Relaxed surfaces of V2GaC (P63/mmc)

Miller indices refer to the conventional cell with roughly a = 2.9 Å, c = 12.8 Å. A slab's termination, or an adsorbate's site, needn't be the most stable one. Unless it was free, the lattice is the bulk crystal's, which may come from another functional.

A (10-11) slab (6 C, 6 Ga and 12 V atoms), relaxed in RPBE with the first 9 atoms held:
24
Lattice="2.9542 0 0 1.4771 13.2177 0 0 0 22.9305" pbc="T T F"
V 1.477 0.254 10.212
V 2.954 6.78 10.63
C 1.477 12.227 10.836
V 1.477 4.457 11.041
V 2.954 10.983 11.46
Ga 1.477 8.716 11.882
C 2.954 5.371 12.091
Ga 1.477 2.025 12.3
V 1.477 12.976 12.722
Ga 1.477 3.008 7.394
V 2.954 0.762 7.917
C 2.954 12.667 8.198
V 2.954 4.881 8.741
V 1.477 11.533 8.968
Ga 2.954 9.218 9.366
C 1.477 5.971 9.505
Ga 2.954 2.504 9.895
V 1.477 6.299 13.157
V 2.954 3.997 13.527
C 2.954 11.837 13.474
V 1.477 10.537 13.775
Ga 2.954 8.375 14.475
C 1.477 4.75 14.675
V 2.954 5.858 15.35

A (10-11) slab (6 C, 6 Ga and 12 V atoms), relaxed in RPBE with the first 15 atoms held:
24
Lattice="2.9542 0 0 1.4771 13.2177 0 0 0 22.9305" pbc="T T F"
Ga 1.477 3.008 6.144
V 2.954 0.762 6.667
C 2.954 12.667 6.948
V 2.954 4.881 7.491
V 1.477 11.533 7.718
Ga 2.954 9.218 8.116
C 1.477 5.971 8.255
Ga 2.954 2.504 8.645
V 1.477 0.254 8.962
V 2.954 6.78 9.38
C 1.477 12.227 9.586
V 1.477 4.457 9.791
V 2.954 10.983 10.21
Ga 1.477 8.716 10.632
C 2.954 5.371 10.841
Ga 1.477 2.01 11.162
V 1.477 12.947 11.439
V 1.477 6.305 11.903
C 2.954 11.82 12.212
V 2.954 4.014 12.294
V 1.477 10.527 12.527
Ga 2.954 8.376 13.23
C 1.477 4.774 13.437
V 2.954 5.876 14.115

A (10-11) slab (6 C, 6 Ga and 12 V atoms), relaxed in RPBE with the first 14 atoms held:
24
Lattice="2.9542 0 0 1.4771 13.2177 0 0 0 22.9305" pbc="T T F"
V 2.954 5.858 6.33
C 1.477 4.75 7.006
Ga 2.954 8.375 7.206
V 1.477 10.537 7.905
V 2.954 3.997 8.154
C 2.954 11.837 8.207
V 1.477 6.299 8.523
V 1.477 12.976 8.958
Ga 1.477 2.025 9.38
C 2.954 5.371 9.59
Ga 1.477 8.716 9.799
V 2.954 10.983 10.221
V 1.477 4.457 10.639
C 1.477 12.227 10.845
V 2.954 6.729 11.11
V 1.477 0.233 11.476
Ga 2.954 2.486 11.785
C 1.477 5.92 12.22
Ga 2.954 9.201 12.306
V 1.477 11.517 12.711
V 2.954 4.828 12.973
C 2.954 12.646 13.486
V 2.954 0.74 13.771
Ga 1.477 2.968 14.316

A (10-11) slab with CO added as an adsorbate (13 C, 12 Ga, 1 O and 24 V atoms), relaxed in RPBE with the first 30 atoms held:
50
Lattice="5.9084 0 0 1.4771 13.2177 0 0 0 22.9305" pbc="T T F"
Ga 1.477 3.008 6.144
Ga 4.431 3.008 6.144
V 2.954 0.762 6.667
V 5.908 0.762 6.667
C 2.954 12.667 6.948
C 5.908 12.667 6.948
V 2.954 4.881 7.491
V 5.908 4.881 7.491
V 1.477 11.533 7.718
V 4.431 11.533 7.718
Ga 2.954 9.218 8.116
Ga 5.908 9.218 8.116
C 1.477 5.971 8.255
C 4.431 5.971 8.255
Ga 2.954 2.504 8.645
Ga 5.908 2.504 8.645
V 1.477 0.254 8.962
V 4.431 0.254 8.962
V 2.954 6.78 9.38
V 5.908 6.78 9.38
C 1.477 12.227 9.586
C 4.431 12.227 9.586
V 1.477 4.457 9.791
V 4.431 4.457 9.791
V 2.954 10.983 10.21
V 5.908 10.983 10.21
Ga 1.477 8.716 10.632
Ga 4.431 8.716 10.632
C 2.954 5.371 10.841
C 5.908 5.371 10.841
Ga 1.477 2.012 11.158
Ga 4.428 2 11.154
V 1.483 12.943 11.441
V 4.431 12.945 11.441
V 1.476 6.293 11.884
V 4.428 6.317 11.918
C 2.96 11.815 12.22
C 5.911 11.82 12.214
V 2.977 3.999 12.284
V 5.87 4.004 12.274
V 1.476 10.52 12.509
V 4.443 10.521 12.515
Ga 2.964 8.364 13.11
C 1.473 4.716 13.343
Ga 5.939 8.348 13.307
C 4.413 4.837 13.443
V 2.833 5.87 14.189
V 6.031 5.85 14.196
C 1.331 6.509 15.552
O 2.425 6.642 16.124
